Relaxed structures from a DFT study of a Si dangling bond (backed by three Si, a centre of the Pb family) near the interface of SiO2 on Si(111)

They can include metastable forms and reference structures, such as a clean host or a free molecule. Learned potentials proposed many of the starting structures, and made any amorphous part.

A periodic cell (H11O170Si364, net moment 1 μB), relaxed in HSE06:
545
Lattice="11.5491 13.3358 0 -11.5491 13.3358 0 -0.2515 0.7446 30.4363" pbc="T T T"
Si -2.006 3.619 0.561
Si -2.005 16.955 0.561
Si -0.107 0.282 0.702
Si 0.026 6.899 0.735
Si 3.753 6.928 0.737
Si -5.949 10.336 0.695
Si -1.968 10.263 0.677
Si 5.602 10.339 0.692
Si -3.943 13.545 0.658
Si 7.607 13.545 0.659
Si -0.111 13.619 0.699
Si 0.025 20.238 0.738
Si 3.754 20.268 0.74
Si -1.966 23.596 0.68
Si 1.848 23.615 0.737
Si 1.956 3.454 0.755
Si 1.848 10.281 0.825
Si -7.772 13.73 0.797
Si 3.781 13.732 0.795
Si 1.956 16.791 0.755
Si -5.874 16.936 0.838
Si 5.675 16.936 0.839
Si -3.932 6.856 0.856
Si -3.933 20.192 0.857
Si -0.089 2.507 1.448
Si -3.962 9.171 1.357
Si 7.587 9.171 1.357
Si -9.699 12.523 1.45
Si 1.85 12.533 1.446
Si -3.899 15.802 1.407
Si -0.088 15.843 1.449
Si 7.649 15.802 1.408
Si 1.895 5.721 1.489
Si -1.938 5.803 1.486
Si -0.067 9.134 1.494
Si 3.759 9.149 1.522
Si -7.798 9.153 1.526
Si -5.876 12.525 1.511
Si -2.009 12.475 1.477
Si 5.674 12.526 1.512
Si 9.541 12.475 1.478
Si -1.938 19.139 1.486
Si 1.896 19.059 1.489
Si -0.059 22.474 1.497
Si -5.887 19.156 1.589
Si 5.662 19.156 1.588
Si -7.728 15.84 1.766
Si 3.82 15.84 1.768
Si -0.079 2.493 3.824
Si -1.965 5.8 3.842
Si -0.079 9.138 3.848
Si -3.935 9.159 3.758
Si 7.615 9.159 3.758
Si -9.703 12.499 3.821
Si -2.004 12.481 3.832
Si 1.846 12.504 3.822
Si 9.546 12.481 3.833
Si -3.903 15.807 3.794
Si -0.078 15.83 3.825
Si 7.646 15.807 3.794
Si -1.964 19.137 3.841
Si -0.074 22.477 3.846
Si 1.871 5.775 3.852
Si 3.779 9.148 3.871
Si -7.777 9.151 3.87
Si -5.86 12.498 3.864
Si 5.689 12.498 3.864
Si 1.871 19.111 3.852
Si -5.865 19.158 3.919
Si 5.683 19.159 3.918
Si -7.759 15.824 4.053
Si 3.79 15.824 4.055
Si -3.908 4.698 4.603
Si -2.019 8.038 4.601
Si 1.85 8.016 4.61
Si -5.837 8.06 4.636
Si 5.717 8.057 4.641
Si -7.788 11.383 4.637
Si -3.929 11.364 4.605
Si -0.073 11.373 4.606
Si 3.761 11.382 4.631
Si 7.621 11.364 4.606
Si -1.992 14.704 4.615
Si 9.556 14.704 4.616
Si -3.907 18.033 4.603
Si -2.015 21.376 4.596
Si 1.85 21.351 4.616
Si -0.073 24.709 4.611
Si -0.059 4.696 4.65
Si 3.778 4.722 4.731
Si -9.724 14.7 4.666
Si -5.805 14.702 4.677
Si 1.825 14.704 4.672
Si 5.744 14.702 4.678
Si -0.059 18.032 4.651
Si 3.778 18.058 4.731
Si -3.911 4.707 6.961
Si -0.065 4.702 6.997
Si -2.009 8.038 6.971
Si 1.853 8.027 6.964
Si -5.838 8.054 6.991
Si 5.714 8.053 6.995
Si -7.781 11.377 6.996
Si -3.921 11.362 6.967
Si -0.078 11.372 6.965
Si 3.768 11.377 6.992
Si 7.629 11.362 6.967
Si -9.718 14.696 7.02
Si -5.822 14.697 7.019
Si -1.997 14.704 6.976
Si 1.831 14.698 7.025
Si 5.727 14.697 7.02
Si 9.552 14.704 6.976
Si -3.91 18.042 6.961
Si -0.065 18.039 6.998
Si -2.006 21.375 6.967
Si 1.853 21.363 6.968
Si -0.078 24.708 6.968
Si 3.779 4.714 7.055
Si 3.779 18.05 7.055
Si 1.838 10.249 7.748
Si -0.092 0.246 7.789
Si -1.996 3.594 7.754
Si 1.849 3.589 7.792
Si -3.925 6.926 7.774
Si -0.073 6.933 7.758
Si 3.782 6.944 7.778
Si -5.846 10.273 7.774
Si -1.996 10.26 7.764
Si 5.702 10.273 7.773
Si -7.77 13.6 7.787
Si -3.906 13.576 7.774
Si -0.093 13.581 7.789
Si 3.779 13.599 7.787
Si 7.643 13.576 7.774
Si -5.823 16.931 7.765
Si -1.996 16.929 7.754
Si 1.849 16.927 7.795
Si 5.726 16.931 7.765
Si -3.921 20.262 7.774
Si -0.073 20.269 7.759
Si 3.783 20.28 7.779
Si -1.996 23.595 7.765
Si 1.838 23.585 7.751
Si -1.997 3.6 10.102
Si 1.851 3.593 10.136
Si -3.926 6.931 10.138
Si -0.061 6.934 10.116
Si 3.781 6.932 10.122
Si 1.83 10.242 10.102
Si -5.845 10.27 10.13
Si -1.994 10.265 10.13
Si 5.704 10.27 10.129
Si -3.917 13.576 10.123
Si -0.098 13.579 10.145
Si 7.632 13.576 10.123
Si 11.451 13.58 10.145
Si -5.817 16.93 10.107
Si -1.997 16.935 10.102
Si 1.851 16.929 10.138
Si 5.732 16.93 10.107
Si -3.924 20.267 10.138
Si -0.062 20.27 10.117
Si 3.782 20.268 10.123
Si -1.994 23.6 10.13
Si 1.83 23.578 10.104
Si -7.772 13.6 10.152
Si 3.777 13.599 10.152
Si -0.088 2.482 10.886
Si -1.984 5.827 10.884
Si 1.864 5.817 10.911
Si -0.086 9.141 10.943
Si -7.782 9.157 10.878
Si -3.915 9.162 10.915
Si 3.767 9.157 10.877
Si -9.71 12.458 10.883
Si -5.841 12.484 10.934
Si 1.839 12.458 10.882
Si 5.708 12.484 10.934
Si -7.746 15.849 10.889
Si -3.901 15.8 10.886
Si -0.088 15.817 10.886
Si 3.803 15.849 10.889
Si 7.648 15.8 10.886
Si -5.855 19.141 10.91
Si 5.694 19.141 10.911
Si -1.983 19.162 10.886
Si 1.864 19.153 10.912
Si -3.915 22.498 10.915
Si -0.087 22.476 10.944
Si -2.02 12.475 10.961
Si 9.529 12.475 10.961
Si -0.083 2.484 13.226
Si -1.967 5.831 13.23
Si 3.76 9.153 13.214
Si -9.72 12.442 13.226
Si 1.829 12.442 13.226
Si -3.887 15.796 13.232
Si -0.083 15.82 13.226
Si 7.662 15.796 13.232
Si -7.732 15.877 13.234
Si 3.817 15.877 13.234
Si -1.967 19.167 13.231
Si 3.76 22.489 13.215
Si 1.876 5.815 13.27
Si -0.101 9.131 13.32
Si -3.911 9.166 13.275
Si -5.845 12.486 13.298
Si -2.047 12.484 13.333
Si 5.704 12.486 13.298
Si 9.502 12.484 13.333
Si -5.862 19.13 13.267
Si 5.687 19.13 13.269
Si 1.876 19.151 13.272
Si -3.912 22.502 13.275
Si -0.101 22.467 13.321
Si -9.662 14.706 13.834
Si 1.887 14.705 13.834
Si -3.885 4.694 13.93
Si -5.855 8.043 13.942
Si 5.694 8.043 13.941
Si -3.885 18.03 13.929
Si -0.054 4.702 14.019
Si 1.866 8.034 14.047
Si -7.783 11.357 14.021
Si 3.767 11.357 14.02
Si -5.831 14.738 14.021
Si 5.718 14.738 14.021
Si -0.053 18.037 14.019
Si 1.866 21.37 14.048
Si -2.037 8.012 14.13
Si -0.119 11.37 14.065
Si -1.976 14.721 14.112
Si 9.574 14.721 14.111
Si -2.038 21.348 14.13
Si -0.119 24.706 14.065
Si -3.961 11.354 14.182
Si 7.588 11.354 14.182
Si -7.78 18.063 14.179
Si 3.769 18.063 14.18
Si -9.622 14.682 16.115
Si 1.927 14.682 16.115
Si -3.86 17.994 16.242
Si 7.689 17.994 16.242
Si -5.86 8.041 16.256
Si 5.689 8.041 16.256
Si -0.022 4.711 16.365
Si 1.876 8.037 16.4
Si -7.816 11.344 16.365
Si 3.733 11.344 16.365
Si -0.18 11.363 16.422
Si -5.835 14.748 16.364
Si 5.714 14.748 16.364
Si -0.021 18.047 16.365
Si 1.876 21.372 16.401
Si -0.179 24.699 16.422
Si -2.076 7.947 16.525
Si -1.945 14.744 16.502
Si 9.604 14.744 16.502
Si -2.076 21.283 16.525
Si -4.008 11.332 16.6
Si 7.542 11.332 16.6
Si -7.78 18.072 16.623
Si 3.769 18.072 16.624
Si -7.752 13.585 17.022
Si 3.797 13.584 17.021
Si 1.815 3.451 17.145
Si -4.102 6.79 17.149
Si 1.763 10.275 17.089
Si -11.479 13.624 17.056
Si 0.07 13.624 17.056
Si 1.815 16.787 17.145
Si -4.102 20.126 17.149
Si 1.762 23.611 17.09
Si -1.934 3.68 17.23
Si -0.041 6.926 17.165
Si -3.938 13.643 17.166
Si 7.611 13.643 17.165
Si -5.751 16.981 17.151
Si -1.934 17.016 17.23
Si 5.798 16.981 17.152
Si -0.041 20.262 17.166
Si 3.851 7.055 17.3
Si -5.995 10.155 17.266
Si -2.065 10.168 17.303
Si 5.554 10.155 17.266
Si 3.851 20.391 17.301
Si -2.065 23.503 17.303
H -7.809 13.62 18.5
H 3.74 13.62 18.5
O -10.999 13.796 18.633
O 0.55 13.796 18.633
O 1.526 2.995 18.721
O -4.641 6.47 18.699
O 1.647 10.305 18.72
O 1.527 16.33 18.721
O -4.642 19.805 18.699
O 1.647 23.642 18.721
O -4.117 13.86 18.79
O 7.433 13.86 18.789
O -5.414 17.219 18.758
O 6.136 17.219 18.758
O -1.82 3.914 18.867
O 4.137 7.449 18.902
O -6.304 9.851 18.879
O 5.245 9.851 18.878
O -1.82 17.25 18.867
O 4.137 20.785 18.902
O -2.013 9.964 18.951
O -2.012 23.3 18.951
Si 0.173 6.822 19.495
Si -10.347 14.969 19.54
Si 1.202 14.969 19.54
Si 0.172 20.158 19.496
Si -4.989 18.514 19.643
Si 6.56 18.514 19.644
Si -7.008 8.731 19.847
Si 4.542 8.731 19.847
H 1.216 5.843 19.87
H 1.216 19.178 19.87
O -1.286 6.271 20.038
O -1.286 19.607 20.038
O 0.61 8.284 20.102
Si 1.618 9.562 20.143
O -3.574 11.683 20.105
O 7.976 11.683 20.105
O 0.61 21.62 20.103
Si 1.618 22.898 20.144
Si -2.025 4.825 20.202
Si -3.519 13.289 20.159
Si 8.03 13.289 20.159
Si -2.026 18.161 20.202
O -2.007 13.796 20.345
O 9.543 13.796 20.345
O -9.004 14.436 20.259
O 2.545 14.435 20.259
Si -2.649 10.388 20.374
Si -2.649 23.724 20.374
O -3.617 4.916 20.451
O 3.145 9.197 20.514
O -3.617 18.252 20.451
O 3.145 22.533 20.514
O 0.134 1.903 20.714
O 0.133 15.239 20.713
O -6.234 18.713 20.672
O 5.315 18.713 20.672
O -3.562 9.246 21.049
O -3.562 22.582 21.048
O -6.014 8.497 21.128
O 5.535 8.497 21.127
O 1.117 10.646 21.219
O 1.117 23.982 21.219
O -1.493 10.72 21.428
O -4.349 13.824 21.399
O 7.2 13.824 21.399
Si -0.904 14.23 21.432
Si 10.645 14.23 21.432
O -1.493 24.056 21.428
O -1.419 4.155 21.519
O -6.785 14.729 21.548
O 4.765 14.728 21.547
O -1.42 17.491 21.52
Si -8.381 14.803 21.695
Si 3.169 14.802 21.694
O -0.151 12.899 21.936
O -0.151 26.235 21.936
Si -4.834 9.157 22.046
Si 6.715 9.157 22.045
Si -0.116 11.288 22.017
Si -0.116 24.624 22.017
O -8.834 16.297 22.131
O 2.716 16.297 22.131
Si -6.357 18.844 22.281
Si 5.192 18.844 22.281
Si -5.52 14.217 22.394
Si 6.03 14.217 22.394
O 1.394 6.826 22.591
O -5.24 10.616 22.614
O 6.31 10.616 22.613
O -1.523 15.114 22.645
O 10.026 15.115 22.645
O 1.394 20.162 22.593
O -4.91 6.086 22.68
O -4.91 19.422 22.679
O 3.945 6.439 22.763
O -8.904 13.778 22.842
O 2.646 13.778 22.841
O 3.944 19.775 22.764
Si -1.117 3.344 22.866
Si -1.117 16.68 22.866
H 0.613 7.234 22.965
H 0.613 20.57 22.967
O -6.428 17.438 23.073
O 5.12 17.438 23.073
O 0.423 3.439 23.242
O 0.423 16.775 23.241
O -5.964 12.972 23.288
O 5.587 12.973 23.288
O -4.434 8.395 23.438
O -4.957 15.339 23.392
O 6.593 15.339 23.39
O -4.433 21.731 23.437
Si 1.986 3.39 23.518
O 0.013 10.835 23.547
Si 1.986 16.725 23.518
O 0.013 24.17 23.547
Si 2.555 6.342 23.613
Si 2.555 19.678 23.613
Si -5.508 11.563 23.888
Si 6.042 11.563 23.887
Si -4.518 6.887 24.009
Si -4.516 20.223 24.007
O -1.862 4.007 24.12
O 2.447 4.808 24.068
Si -5.56 16.611 24.15
Si 5.989 16.611 24.15
O -1.861 17.342 24.121
O 2.447 18.143 24.068
Si -9.281 14.041 24.402
Si 2.268 14.041 24.402
O -3.122 6.32 24.631
O -3.121 19.656 24.63
O -10.797 13.596 24.674
O 0.753 13.595 24.672
O -9.207 15.631 24.651
O 2.341 15.63 24.65
O -6.731 11.053 24.802
O 4.818 11.053 24.801
O -4.328 17.395 24.806
O 7.22 17.394 24.807
O -4.22 11.752 24.864
O 7.331 11.751 24.864
H -1.69 13.103 24.89
H 9.859 13.103 24.891
O 2.369 7.145 25.016
Si 0.719 10.58 24.963
O 2.298 10.877 24.954
O 2.37 20.479 25.017
Si 0.719 23.915 24.963
O 2.298 24.213 24.954
Si -2.905 4.755 25.065
Si -2.905 18.091 25.064
O -5.74 19.964 25.057
O 5.807 19.964 25.058
O 0.582 9.019 25.298
O -8.243 13.248 25.348
O 3.306 13.247 25.348
O 0.583 22.354 25.299
O -6.53 16.197 25.371
O 5.02 16.195 25.371
Si -8.004 11.665 25.584
Si 3.545 11.665 25.583
Si -0.435 13.063 25.635
Si -0.435 26.398 25.636
O 0.007 11.547 26.042
O 0.007 24.882 26.042
Si 1.467 7.933 26.097
Si 1.468 21.269 26.098
Si -4.016 11.977 26.457
Si 7.533 11.975 26.457
O -2.454 4.642 26.613
O -2.455 17.979 26.613
Si -5.813 19.612 26.64
Si 5.734 19.611 26.641
O -4.037 13.541 26.849
O -2.615 11.299 26.908
O 8.934 11.301 26.911
O 7.507 13.539 26.85
Si -6.46 16.597 26.934
Si 5.088 16.596 26.934
O 0.339 7.131 26.963
O -0.573 13.965 26.954
O 10.976 13.963 26.957
O -5.755 18.052 27.036
O 5.793 18.051 27.035
O 0.34 20.468 26.966
O -4.51 7.03 27.173
O 2.464 8.584 27.196
O -7.788 11.454 27.176
O 3.761 11.453 27.175
O -4.509 20.368 27.173
O 2.465 21.92 27.196
O 4.366 6.81 27.269
O 6.359 11.249 27.263
O -5.19 11.256 27.268
O 4.365 20.143 27.273
O -7.91 16.66 27.612
O 3.637 16.66 27.61
O -5.626 15.473 27.725
O 5.921 15.473 27.726
O -0.613 3.147 27.806
O -0.922 9.372 27.8
O -3.059 15.744 27.808
O 8.488 15.742 27.806
O -0.612 16.485 27.802
O -0.922 22.709 27.799
Si -2.126 3.703 27.893
O -9.976 15.116 27.936
O 1.573 15.115 27.939
Si -2.125 17.041 27.893
Si 3.756 8.083 28.028
O -6.669 9.235 28.031
O 4.876 9.235 28.039
Si -6.538 10.838 28.006
Si 5.011 10.838 28.006
Si -4.246 14.69 27.964
Si 7.301 14.689 27.964
Si -0.024 14.996 28.05
Si 3.758 21.42 28.028
Si -0.023 1.659 28.051
O -2.08 7.051 28.098
Si -0.643 7.787 28.079
Si -2.24 10.272 28.096
O -2.079 20.388 28.1
Si -0.643 21.124 28.081
Si -2.24 23.608 28.098
Si -3.575 7.628 28.304
O -3.478 9.237 28.258
Si -3.575 20.965 28.306
O -3.478 22.574 28.261
Si -8.855 15.975 28.714
Si 2.694 15.976 28.713
O -2.324 4.42 29.337
O -2.321 17.757 29.337
O -0.45 1.082 29.496
O 0.007 7.613 29.539
O 3.384 7.675 29.533
O -2.08 11.098 29.469
O -6.482 11.351 29.526
O 5.074 11.357 29.523
O -4.238 14.082 29.457
O 7.312 14.082 29.457
O -0.457 14.422 29.494
O 0.006 20.954 29.542
O 3.386 21.021 29.535
O -2.075 24.432 29.473
O 1.992 3.815 29.599
O -8.036 14.915 29.636
O 3.517 14.918 29.635
O 1.993 17.152 29.6
O -4.261 7.226 29.692
O -4.261 20.561 29.692
H 1.612 24.321 29.682
H -6.285 17.697 29.795
H 5.263 17.695 29.795
